Relaxed structures from a DFT study of self-trapped holes (a peroxide at charge +2) in amorphous In-Ga-Zn oxide (In:Ga:Zn = 1:1:2)

They can include metastable forms and reference structures, such as a clean host or a free molecule. Learned potentials proposed many of the starting structures, and made any amorphous part.

A periodic cell (Ga18In18O90Zn36, charge +2), relaxed in r2SCAN:
162
Lattice="12.7859 0 0 0 12.7859 0 0 0 12.7859" pbc="T T T"
O 5.943 6.248 0.044
O 11.015 7.573 0.01
Ga 12.657 8.44 0.134
In 4.87 10.176 0.242
Zn 11.085 11.481 0.312
O 12.673 10.284 0.429
Zn 8.56 3.111 0.516
O 2.956 5.499 0.535
In 11.545 2.272 0.574
O 6.868 9.624 0.708
O 9.668 10.218 0.727
O 4.888 12.286 0.736
Zn 7.237 7.603 0.762
O 6.696 2.617 0.911
In 10.47 5.566 0.876
In 0.978 5.511 1.141
O 7.993 12.564 1.063
O 1.673 12.666 1.22
Zn 6.344 0.698 1.33
O 11.217 0.313 1.39
Ga 1.28 10.868 1.426
O 0.797 7.615 1.465
O 3.048 10.242 1.493
Ga 8.11 10.8 1.503
O 10.131 3.476 1.591
O 8.921 6.98 1.646
Zn 10.047 8.563 1.625
In 4.497 6.393 1.69
O 0.359 2.595 1.921
O 11.888 5.63 2.387
Zn 3.939 11.865 2.408
O 6.239 7.32 2.568
Zn 6.438 3.592 2.66
O 4.795 4.554 2.73
In 1.375 1.089 2.916
O 1.627 4.774 3.033
Zn 12.412 7.317 3.114
Ga 10.847 0.388 3.155
Zn 12.549 3.906 3.211
Zn 7.969 6.27 3.198
O 3.268 7.317 3.235
O 11.143 8.73 3.197
O 0.966 10.38 3.189
O 8.004 10.173 3.256
O 5.681 0.698 3.382
O 7.979 4.392 3.414
In 2.982 9.325 3.446
O 3.061 2.217 3.51
Zn 9.684 3.515 3.501
Ga 3.249 4.014 3.487
O 4.976 10.377 3.51
O 9.464 1.479 3.663
O 6.511 1.835 3.898
Ga 12.081 10.105 3.922
O 10.713 11.46 3.919
In 6.389 8.736 4.047
O 2.864 12.515 3.962
O 12.406 0.899 4.057
Zn 2.05 6.27 4.321
Ga 4.141 1.096 4.557
O 11.23 3.916 4.573
Ga 9.052 10.864 4.566
Ga 8.11 1.22 4.827
O 8.046 7.387 4.826
O 0.29 6.729 4.91
Zn 5.956 11.466 4.958
O 3.088 4.787 5.222
O 7.97 12.246 5.347
Zn 11.515 5.54 5.513
O 2.899 9.644 5.51
O 12.521 9.657 5.658
Ga 12.179 1.182 5.835
O 5.12 7.497 5.831
O 6.71 9.885 5.779
Zn 2.847 11.528 5.779
O 4.693 12.582 5.893
O 4.377 2.393 5.953
O 7.796 2.51 6.104
Zn 9.335 8.128 6.136
O 9.618 10.085 6.144
Zn 7.02 6.495 6.179
Zn 4.424 5.731 6.276
O 10.499 1.575 6.481
Ga 6.069 3.089 6.483
O 6.198 4.886 6.641
In 0.34 7.933 6.639
O 0.734 2.233 6.652
O 10.963 7.205 6.651
Ga 3.77 8.511 6.663
Zn 9.443 3.271 6.761
O 12.733 12.482 6.75
In 2.55 3.496 6.862
In 11.623 10.806 7.081
O 10.795 4.541 7.156
O 2.337 7.467 7.169
Zn 8.456 11.346 7.294
Ga 6.548 9.171 7.458
O 0.979 4.744 7.609
O 7.738 7.734 7.582
O 2.62 12.001 7.666
In 4.381 0.705 7.775
Zn 1.167 0.691 8.02
O 3.762 4.915 7.985
O 4.802 9.19 8.041
In 12.296 3.361 8.077
O 5.678 2.514 8.23
In 10.043 0.863 8.402
O 10.224 11.578 8.367
O 7.956 0.251 8.547
O 2.821 1.985 8.475
In 10.983 6.144 8.523
O 0.303 9.947 8.484
O 7.349 10.389 8.58
O 0.042 7.173 8.732
O 9.184 2.775 8.793
In 2.092 6.048 8.773
O 11.915 1.518 9.084
Zn 5.304 4.652 9.147
Ga 1.73 11.046 9.052
O 5.201 12.365 9.282
In 7.284 2.056 9.407
Zn 7.773 7.178 9.438
Zn 4.577 10.423 9.518
Ga 6.998 11.843 9.723
O 11.578 4.359 9.83
Ga 12.529 8.711 9.77
O 6.172 6.198 9.949
O 9.445 6.173 9.855
O 1.077 12.563 9.863
O 10.756 9.011 10.066
O 2.807 10.099 10.137
Ga 3.135 2.588 10.214
Zn 10.117 10.828 10.21
O 1.921 3.975 10.446
O 3.15 6.689 10.417
Ga 12.343 0.499 10.584
In 9.593 3.938 10.554
O 7.341 3.726 10.661
O 4.563 3.679 10.806
O 8.398 11.479 10.959
Zn 0.161 3.821 11.122
O 5.731 10.759 11.116
O 6.699 0.993 11.203
Zn 5.054 7.136 11.197
Zn 9.858 7.702 11.24
Zn 2.61 8.459 11.192
O 7.938 8.008 11.309
O 0.693 8.345 11.276
O 11.078 12.182 11.251
Zn 4.948 0.023 11.424
O 3.373 1.191 11.395
Zn 3.222 5.051 11.537
Zn 7.224 5.479 11.599
Zn 7.536 9.838 11.586
O 0.178 1.763 11.805
O 9.681 2.089 11.941
Zn 5.98 2.859 11.893
Zn 8.627 0.386 12.058
O 8.967 4.914 12.341
O 4.17 8.388 12.341
Zn 1.828 0.855 12.393
O 12.278 4.552 12.73

A periodic cell (Ga18In18O90Zn36, charge +2), relaxed in HSE06:
162
Lattice="12.7859 0 0 0 12.7859 0 0 0 12.7859" pbc="T T T"
O 11.017 7.578 -0.001
O 5.94 6.255 0.052
Ga 12.66 8.438 0.116
In 4.874 10.183 0.236
Zn 11.105 11.468 0.317
O 12.695 10.274 0.441
Zn 8.569 3.124 0.5
O 2.966 5.521 0.538
In 11.53 2.231 0.587
O 6.866 9.633 0.699
O 9.672 10.219 0.734
Zn 7.231 7.609 0.771
O 4.892 12.273 0.751
O 6.703 2.612 0.913
In 10.49 5.569 0.862
In 0.992 5.535 1.145
O 7.983 12.558 1.057
O 1.672 12.65 1.25
Zn 6.343 0.694 1.347
O 11.21 0.296 1.412
O 0.788 7.616 1.451
O 3.059 10.227 1.509
Ga 1.29 10.848 1.452
Ga 8.116 10.8 1.492
O 10.152 3.475 1.57
O 8.926 6.984 1.631
Zn 10.059 8.561 1.622
In 4.505 6.366 1.712
O 0.335 2.561 1.929
O 11.88 5.642 2.384
Zn 3.937 11.849 2.416
O 6.226 7.329 2.571
Zn 6.434 3.59 2.662
O 4.775 4.533 2.74
In 1.367 1.079 2.928
O 1.62 4.767 3.018
Zn 12.408 7.323 3.106
Ga 10.861 0.382 3.178
Zn 12.524 3.911 3.182
Zn 7.984 6.28 3.194
O 3.255 7.305 3.225
O 11.151 8.739 3.199
O 0.975 10.354 3.207
O 8.015 10.191 3.252
O 5.68 0.751 3.401
O 7.987 4.401 3.366
O 3.032 2.209 3.535
Zn 9.675 3.503 3.474
Ga 3.227 3.999 3.491
In 3.011 9.307 3.451
O 4.989 10.366 3.513
O 9.471 1.466 3.671
O 6.524 1.828 3.901
Ga 12.088 10.101 3.938
O 10.724 11.457 3.935
In 6.426 8.758 4.02
O 2.872 12.517 3.967
O 12.416 0.894 4.08
Zn 2.038 6.253 4.315
Ga 4.131 1.095 4.567
O 11.211 3.919 4.558
Ga 9.059 10.87 4.57
Ga 8.119 1.217 4.835
O 8.044 7.405 4.813
O 0.284 6.727 4.911
Zn 5.945 11.456 4.975
O 3.055 4.761 5.226
O 7.978 12.246 5.35
Zn 11.502 5.531 5.505
O 2.923 9.645 5.498
O 12.505 9.652 5.679
O 5.096 7.487 5.832
O 6.706 9.873 5.769
Zn 2.85 11.523 5.782
Ga 12.187 1.193 5.854
O 4.693 12.584 5.899
O 4.385 2.38 5.966
O 7.811 2.508 6.102
Zn 9.329 8.134 6.136
O 9.62 10.089 6.144
Zn 4.426 5.704 6.236
Zn 6.985 6.538 6.168
O 10.505 1.566 6.49
Ga 6.085 3.091 6.47
O 6.198 4.88 6.517
O 10.944 7.182 6.648
In 0.31 7.921 6.63
O 0.734 2.242 6.685
Ga 3.768 8.508 6.66
Zn 9.466 3.265 6.768
O 12.733 12.487 6.756
In 2.56 3.497 6.892
In 11.629 10.822 7.087
O 10.835 4.526 7.17
O 2.312 7.496 7.165
Zn 8.465 11.355 7.293
Ga 6.544 9.188 7.454
O 7.719 7.745 7.58
O 1.01 4.725 7.671
O 2.619 12.01 7.663
In 4.393 0.721 7.765
Zn 1.184 0.693 8.015
O 3.773 4.931 7.973
O 4.802 9.192 8.031
In 12.314 3.364 8.115
O 5.704 2.546 8.225
In 10.041 0.878 8.404
O 10.226 11.599 8.354
O 2.852 1.988 8.484
In 10.986 6.133 8.519
O 0.283 9.971 8.497
O 7.969 0.277 8.561
O 7.331 10.418 8.562
In 2.116 6.082 8.745
O 0.023 7.185 8.711
O 9.182 2.787 8.8
Ga 1.717 11.059 9.043
O 11.889 1.533 9.107
Zn 5.276 4.633 9.174
O 5.208 12.381 9.255
In 7.288 2.073 9.409
Zn 7.767 7.159 9.427
Zn 4.571 10.448 9.496
Ga 6.998 11.868 9.715
O 11.573 4.357 9.849
O 9.45 6.17 9.834
Ga 12.517 8.716 9.759
O 1.067 12.578 9.846
O 6.172 6.173 9.955
O 10.753 9.018 10.065
O 2.803 10.108 10.102
Ga 3.132 2.557 10.241
Zn 10.119 10.841 10.198
O 3.135 6.672 10.414
O 1.917 3.918 10.497
Ga 12.339 0.499 10.583
In 9.597 3.934 10.557
O 7.357 3.708 10.695
O 4.556 3.655 10.818
O 8.391 11.477 10.946
O 5.715 10.791 11.11
O 6.694 0.988 11.181
Zn 0.15 3.813 11.15
Zn 5.054 7.127 11.202
Zn 9.85 7.708 11.229
Zn 2.609 8.47 11.158
O 7.929 8.015 11.283
O 0.689 8.357 11.258
O 11.098 12.166 11.254
Zn 4.947 0.009 11.424
O 3.364 1.163 11.415
Zn 3.194 5.033 11.542
Zn 7.231 5.483 11.604
Zn 7.513 9.842 11.567
O 0.16 1.741 11.829
O 9.684 2.082 11.94
Zn 5.982 2.842 11.897
Zn 8.605 0.384 12.054
O 8.993 4.925 12.329
O 4.178 8.433 12.286
Zn 1.816 0.853 12.426
O 12.311 4.593 12.745

A periodic cell (Ga18In18O90Zn36), relaxed in r2SCAN:
162
Lattice="12.7859 0 0 0 12.7859 0 0 0 12.7859" pbc="T T T"
O 5.959 6.275 0.018
O 11.052 7.575 0.004
Ga 12.683 8.468 0.138
In 4.886 10.216 0.167
Zn 11.088 11.503 0.345
O 2.997 5.519 0.533
O 12.678 10.301 0.458
O 4.88 12.283 0.53
In 11.588 2.252 0.618
Zn 8.579 3.104 0.627
O 6.88 9.624 0.683
O 9.678 10.221 0.736
Zn 7.256 7.613 0.764
In 10.509 5.564 0.901
O 6.718 2.572 1.01
In 1.021 5.522 1.139
O 7.977 12.56 1.059
O 1.593 12.695 1.271
O 11.134 0.331 1.437
Ga 1.3 10.893 1.446
Zn 6.307 0.625 1.495
O 0.83 7.627 1.454
O 3.066 10.29 1.495
Ga 8.108 10.801 1.5
O 10.199 3.474 1.643
O 8.956 6.987 1.643
Zn 10.066 8.57 1.62
In 4.542 6.376 1.706
O 0.421 2.544 1.968
O 11.948 5.643 2.389
Zn 4.032 11.842 2.451
O 6.296 7.266 2.567
O 4.839 4.567 2.748
Zn 6.437 3.514 2.853
In 1.461 1.066 3.034
O 1.672 4.739 3.015
Zn 12.458 7.341 3.113
O 5.521 0.078 3.22
Ga 10.779 0.422 3.208
Zn 12.595 3.894 3.208
Zn 8.008 6.261 3.2
O 3.261 7.286 3.216
O 11.151 8.72 3.195
O 0.948 10.334 3.18
O 7.981 10.206 3.257
O 3.261 2.17 3.414
O 8.05 4.389 3.375
In 2.954 9.297 3.443
Ga 3.297 3.972 3.48
O 4.935 10.121 3.498
Zn 9.738 3.521 3.563
O 9.38 1.512 3.748
Ga 12.058 10.122 3.915
O 10.687 11.471 3.929
O 2.82 12.509 4.011
O 12.368 0.925 4.071
In 6.368 8.661 4.083
Zn 2.071 6.229 4.32
Ga 4.481 1.133 4.471
O 6.272 2.201 4.466
O 11.301 3.966 4.585
Ga 9.005 10.893 4.59
Zn 5.954 11.46 4.728
O 8.09 7.377 4.839
Ga 7.944 1.323 4.876
O 0.332 6.767 4.917
O 3.096 4.758 5.208
O 8.031 12.321 5.387
Zn 11.563 5.593 5.532
O 2.854 9.643 5.527
O 12.499 9.673 5.645
O 6.757 9.933 5.719
Zn 2.923 11.572 5.731
O 5.13 7.498 5.801
Ga 12.257 1.165 5.855
O 4.802 12.561 5.873
O 4.231 2.31 6.079
Zn 9.368 8.15 6.145
Zn 4.441 5.712 6.239
Zn 7.042 6.496 6.198
O 9.612 10.109 6.157
Ga 6.093 3.042 6.288
O 7.917 2.432 6.363
O 6.202 4.855 6.428
Ga 3.789 8.524 6.64
O 10.754 1.806 6.692
O 0.821 2.193 6.654
O 11.016 7.271 6.695
In 0.395 7.993 6.65
Zn 9.46 3.352 6.838
O 12.724 12.466 6.799
In 2.579 3.466 6.884
In 11.587 10.8 7.073
O 10.798 4.63 7.153
O 2.368 7.467 7.183
Zn 8.426 11.492 7.268
Ga 6.596 9.249 7.41
O 0.976 4.702 7.619
O 7.741 7.762 7.579
O 2.65 12.009 7.631
In 4.393 0.749 7.716
Zn 1.215 0.694 8.047
In 12.252 3.311 8.008
O 3.782 4.938 7.97
O 4.847 9.22 7.986
O 5.718 2.649 8.174
O 0.318 9.914 8.432
O 10.23 11.615 8.375
In 10.097 0.898 8.478
O 7.367 10.471 8.537
O 7.998 0.291 8.604
O 2.831 1.982 8.552
In 11.035 6.155 8.56
In 2.103 6.018 8.772
O 0.092 7.169 8.766
O 9.248 2.801 8.881
Ga 1.757 11.026 8.977
Zn 5.329 4.579 9.109
O 11.975 1.529 9.173
In 7.293 2.119 9.35
O 5.188 12.443 9.301
Zn 7.791 7.166 9.428
Zn 4.61 10.464 9.455
O 11.602 4.345 9.815
Ga 12.557 8.723 9.769
Ga 7.001 11.875 9.761
O 1.11 12.508 9.848
O 6.197 6.156 9.915
O 9.477 6.182 9.873
O 2.842 10.064 10.039
O 10.786 9.031 10.071
Zn 10.141 10.859 10.217
Ga 3.146 2.622 10.252
O 3.181 6.698 10.4
O 1.951 4.034 10.47
Ga 12.428 0.474 10.626
In 9.641 3.918 10.636
O 7.386 3.706 10.726
O 4.611 3.677 10.835
O 5.824 10.684 11
O 8.436 11.494 10.977
Zn 0.177 3.808 11.105
Zn 2.643 8.47 11.146
O 6.736 1.01 11.157
Zn 5.091 7.146 11.155
Zn 9.886 7.706 11.24
O 7.968 7.996 11.295
O 0.725 8.398 11.281
O 11.152 12.163 11.276
Zn 4.942 0.111 11.409
O 3.353 1.265 11.462
Zn 3.291 5.076 11.538
Zn 7.239 5.463 11.603
Zn 7.574 9.83 11.562
O 0.217 1.77 11.842
O 9.704 2.096 12.015
Zn 6.043 2.83 11.955
Zn 8.581 0.424 12.082
O 4.205 8.424 12.281
O 8.99 4.912 12.395
Zn 1.872 0.93 12.525
O 12.319 4.545 12.737

A periodic cell (Ga18In18O90Zn36, charge +1, net moment 1 μB), relaxed in r2SCAN:
162
Lattice="12.7859 0 0 0 12.7859 0 0 0 12.7859" pbc="T T T"
O 12.303 4.646 0.04
O 11.006 7.535 0.025
Ga 12.648 8.389 0.155
In 4.879 10.245 0.164
Zn 11.111 11.418 0.285
O 12.689 10.214 0.449
O 2.987 5.603 0.457
O 4.886 12.313 0.53
In 11.48 2.171 0.563
Zn 8.488 3.133 0.596
O 6.88 9.652 0.682
O 9.673 10.197 0.737
Zn 7.253 7.643 0.758
In 10.444 5.556 0.888
O 6.649 2.614 0.973
O 7.954 12.584 1.031
In 1.084 5.468 1.151
O 1.468 12.679 1.216
O 11.159 0.245 1.368
Ga 1.304 10.873 1.419
Zn 6.31 0.682 1.526
O 0.676 7.492 1.527
O 3.073 10.313 1.475
Ga 8.115 10.835 1.484
O 10.146 3.463 1.571
O 8.932 6.973 1.65
In 4.514 6.466 1.652
Zn 10.04 8.563 1.662
O 0.315 2.475 1.92
Zn 4.116 11.886 2.45
O 4.742 4.641 2.618
O 11.769 5.591 2.563
O 6.277 7.312 2.552
Zn 6.275 3.514 2.87
In 1.464 1.026 2.996
O 1.628 4.699 3.032
Ga 10.94 0.344 3.142
Zn 12.579 3.811 3.144
O 3.207 2.147 3.2
Zn 7.928 6.24 3.175
O 3.208 7.324 3.164
Zn 12.412 7.296 3.208
O 11.125 8.694 3.248
O 0.959 10.289 3.151
O 5.564 0.212 3.267
O 7.934 4.365 3.285
O 8.028 10.238 3.254
In 2.998 9.349 3.427
O 4.987 10.178 3.442
Zn 9.571 3.45 3.451
Ga 3.317 3.925 3.455
O 9.562 1.451 3.664
Ga 12.11 10.068 3.939
O 2.842 12.452 3.933
In 6.404 8.718 4.048
O 10.778 11.441 3.95
O 12.428 0.932 4.113
Zn 2.126 6.213 4.307
O 11.175 4.134 4.393
Ga 4.321 1.163 4.491
O 5.568 2.668 4.571
Ga 9.105 10.816 4.593
Zn 6.043 11.557 4.679
O 8.065 7.351 4.817
O 0.369 6.707 4.947
O 3.146 4.717 5.185
Ga 8.886 1.152 5.319
O 2.892 9.637 5.502
O 8.24 12.255 5.491
Zn 11.606 5.585 5.574
O 12.543 9.632 5.674
O 6.784 9.968 5.695
Zn 3.007 11.571 5.705
O 5.131 7.457 5.801
O 4.857 12.508 5.849
Ga 12.174 1.066 5.907
O 8.084 2.67 5.944
O 3.33 1.753 6.021
Zn 9.359 8.083 6.126
Ga 6.296 3.14 6.155
Zn 4.475 5.655 6.246
Zn 7.016 6.537 6.21
O 9.685 10.008 6.155
O 10.396 1.393 6.471
Ga 3.795 8.511 6.619
O 6.299 4.892 6.748
O 11.002 7.191 6.686
In 0.419 7.958 6.67
O 0.538 2.228 6.759
In 2.504 3.42 6.85
O 12.724 12.413 6.841
Zn 9.441 3.447 6.962
In 11.599 10.742 7.113
O 10.936 4.518 7.162
O 2.386 7.454 7.178
Zn 8.473 11.352 7.296
Ga 6.565 9.274 7.379
In 4.313 0.697 7.645
O 1.002 4.728 7.617
O 7.75 7.816 7.555
O 2.642 11.929 7.634
O 5.719 2.379 7.774
O 3.774 4.881 7.944
Zn 1.286 0.675 7.959
O 4.825 9.233 7.97
In 12.368 3.355 8.246
O 10.204 11.564 8.387
In 9.967 0.845 8.542
O 0.31 9.885 8.482
O 7.92 0.3 8.587
O 2.755 1.999 8.598
In 11.023 6.144 8.562
O 7.341 10.446 8.553
O 9.117 2.802 8.799
In 2.136 6.025 8.766
O 0.084 7.147 8.76
Ga 1.728 11.027 9.005
Zn 5.327 4.799 9.073
O 11.778 1.55 9.191
In 7.103 2.12 9.28
O 5.12 12.46 9.327
Zn 7.807 7.263 9.404
Zn 4.553 10.47 9.448
Ga 6.93 11.86 9.738
O 9.436 6.173 9.829
Ga 12.563 8.682 9.806
O 1.072 12.558 9.792
O 11.546 4.379 9.917
O 6.202 6.292 9.914
O 10.791 9.004 10.097
O 2.8 10.089 10.11
Zn 10.113 10.826 10.232
Ga 3.087 2.666 10.255
O 3.231 6.743 10.355
O 1.891 4.094 10.486
Ga 12.388 0.485 10.582
O 7.291 3.761 10.591
In 9.532 3.902 10.585
O 4.595 3.724 10.72
O 8.398 11.524 10.946
O 5.799 10.643 10.982
O 6.658 1.079 11.13
Zn 0.151 3.869 11.217
Zn 5.106 7.245 11.174
Zn 9.874 7.686 11.245
Zn 2.633 8.47 11.179
O 11.156 12.135 11.25
O 7.978 8.021 11.291
O 0.717 8.275 11.314
Zn 4.874 0.168 11.416
O 3.317 1.368 11.527
Zn 3.318 5.123 11.485
Zn 7.216 5.518 11.556
Zn 7.561 9.85 11.559
O 0.148 1.813 11.797
Zn 5.983 2.891 11.923
Zn 8.486 0.441 12.044
O 9.625 2.1 11.963
O 8.925 4.906 12.354
O 4.172 8.424 12.357
Zn 1.809 0.97 12.526
O 5.96 6.315 12.783

A periodic cell (Ga18In18O90Zn36, charge +1, net moment 1 μB), relaxed in HSE06:
162
Lattice="12.7859 0 0 0 12.7859 0 0 0 12.7859" pbc="T T T"
O 5.981 6.325 0.004
O 11.006 7.544 0.021
O 12.374 4.767 0.085
Ga 12.648 8.389 0.143
In 4.88 10.242 0.179
Zn 11.123 11.383 0.287
O 3.065 5.641 0.437
O 12.712 10.206 0.453
In 11.438 2.071 0.572
Zn 8.492 3.149 0.588
O 4.881 12.291 0.552
O 6.879 9.657 0.675
O 9.67 10.184 0.739
Zn 7.266 7.652 0.758
In 10.473 5.56 0.883
O 6.654 2.597 0.969
O 7.948 12.57 1.029
In 1.179 5.566 1.122
O 1.494 12.66 1.236
O 11.153 0.187 1.406
Ga 1.313 10.857 1.441
Zn 6.309 0.665 1.533
O 10.181 3.445 1.531
O 0.657 7.516 1.536
O 3.077 10.292 1.486
Ga 8.122 10.828 1.48
O 8.94 6.973 1.632
In 4.562 6.441 1.68
Zn 10.054 8.557 1.671
O 0.278 2.413 1.906
Zn 4.098 11.895 2.452
O 4.733 4.624 2.638
O 6.288 7.321 2.559
O 11.63 5.582 2.662
Zn 6.275 3.502 2.875
In 1.456 1.019 3
Zn 12.575 3.839 3.031
O 1.621 4.719 2.98
O 3.208 7.312 3.141
Ga 10.964 0.328 3.178
O 3.177 2.154 3.217
O 7.947 4.362 3.212
Zn 7.955 6.243 3.169
Zn 12.386 7.28 3.207
O 0.97 10.275 3.168
O 5.548 0.215 3.272
O 11.132 8.705 3.258
O 8.05 10.247 3.255
Zn 9.575 3.437 3.404
In 3.025 9.328 3.42
O 5.002 10.164 3.429
Ga 3.29 3.926 3.453
O 9.591 1.447 3.674
O 2.836 12.468 3.938
In 6.445 8.742 4.026
Ga 12.124 10.061 3.955
O 10.796 11.434 3.982
O 12.446 0.924 4.141
Zn 2.112 6.215 4.292
O 11.176 4.141 4.361
Ga 4.312 1.17 4.493
O 5.581 2.651 4.572
Ga 9.114 10.824 4.604
Zn 6.007 11.554 4.674
O 8.064 7.361 4.808
O 0.363 6.703 4.953
O 3.105 4.711 5.177
Ga 8.903 1.164 5.322
O 2.922 9.644 5.476
O 8.273 12.268 5.501
Zn 11.598 5.577 5.57
O 12.536 9.63 5.695
O 6.78 9.975 5.684
Zn 2.999 11.575 5.705
O 5.106 7.45 5.794
O 4.843 12.522 5.847
Ga 12.186 1.082 5.929
O 8.107 2.688 5.929
O 3.343 1.781 6.033
Ga 6.316 3.137 6.145
Zn 9.35 8.087 6.134
Zn 4.479 5.63 6.203
Zn 6.981 6.575 6.2
O 9.687 10.01 6.163
O 10.406 1.413 6.479
Ga 3.793 8.515 6.608
O 6.295 4.896 6.674
O 10.984 7.169 6.688
In 0.383 7.947 6.664
O 0.539 2.238 6.795
In 2.508 3.425 6.873
O 12.711 12.423 6.856
Zn 9.457 3.445 6.981
In 11.6 10.756 7.117
O 10.967 4.508 7.178
O 2.357 7.493 7.169
Zn 8.481 11.359 7.301
Ga 6.557 9.295 7.371
In 4.322 0.717 7.632
O 7.728 7.831 7.551
O 2.631 11.941 7.629
O 1.026 4.71 7.682
O 5.749 2.388 7.771
O 3.773 4.902 7.924
Zn 1.304 0.684 7.963
O 4.823 9.235 7.956
In 12.379 3.358 8.29
O 10.208 11.585 8.38
In 9.967 0.858 8.533
O 0.284 9.907 8.497
O 7.319 10.473 8.541
O 7.934 0.325 8.595
O 2.781 2.002 8.606
In 11.025 6.132 8.564
In 2.153 6.068 8.726
O 0.064 7.159 8.745
O 9.114 2.812 8.81
Ga 1.708 11.041 8.993
Zn 5.282 4.794 9.097
O 11.755 1.562 9.211
In 7.107 2.131 9.286
O 5.126 12.467 9.279
Zn 7.801 7.247 9.392
Zn 4.547 10.498 9.422
Ga 6.927 11.892 9.726
O 9.442 6.175 9.813
Ga 12.551 8.688 9.803
O 1.061 12.57 9.788
O 6.205 6.26 9.921
O 11.545 4.37 9.952
O 10.789 9.012 10.104
O 2.793 10.097 10.067
Zn 10.112 10.839 10.223
Ga 3.083 2.623 10.282
O 3.217 6.723 10.341
Ga 12.377 0.483 10.58
O 7.312 3.727 10.637
In 9.54 3.883 10.597
O 1.883 4.017 10.567
O 4.593 3.691 10.716
O 8.389 11.521 10.928
O 5.768 10.716 10.99
O 6.642 1.053 11.104
Zn 2.635 8.482 11.135
Zn 5.114 7.231 11.182
Zn 9.861 7.7 11.242
Zn 0.132 3.872 11.29
O 7.964 8.043 11.257
O 0.715 8.282 11.303
O 11.167 12.122 11.259
Zn 4.872 0.113 11.416
O 3.314 1.319 11.539
Zn 3.299 5.097 11.463
Zn 7.519 9.864 11.538
Zn 7.229 5.507 11.559
O 0.116 1.792 11.822
Zn 5.977 2.853 11.925
Zn 8.458 0.426 12.038
O 9.619 2.076 11.964
O 8.962 4.911 12.345
O 4.183 8.466 12.29
Zn 1.79 0.97 12.545
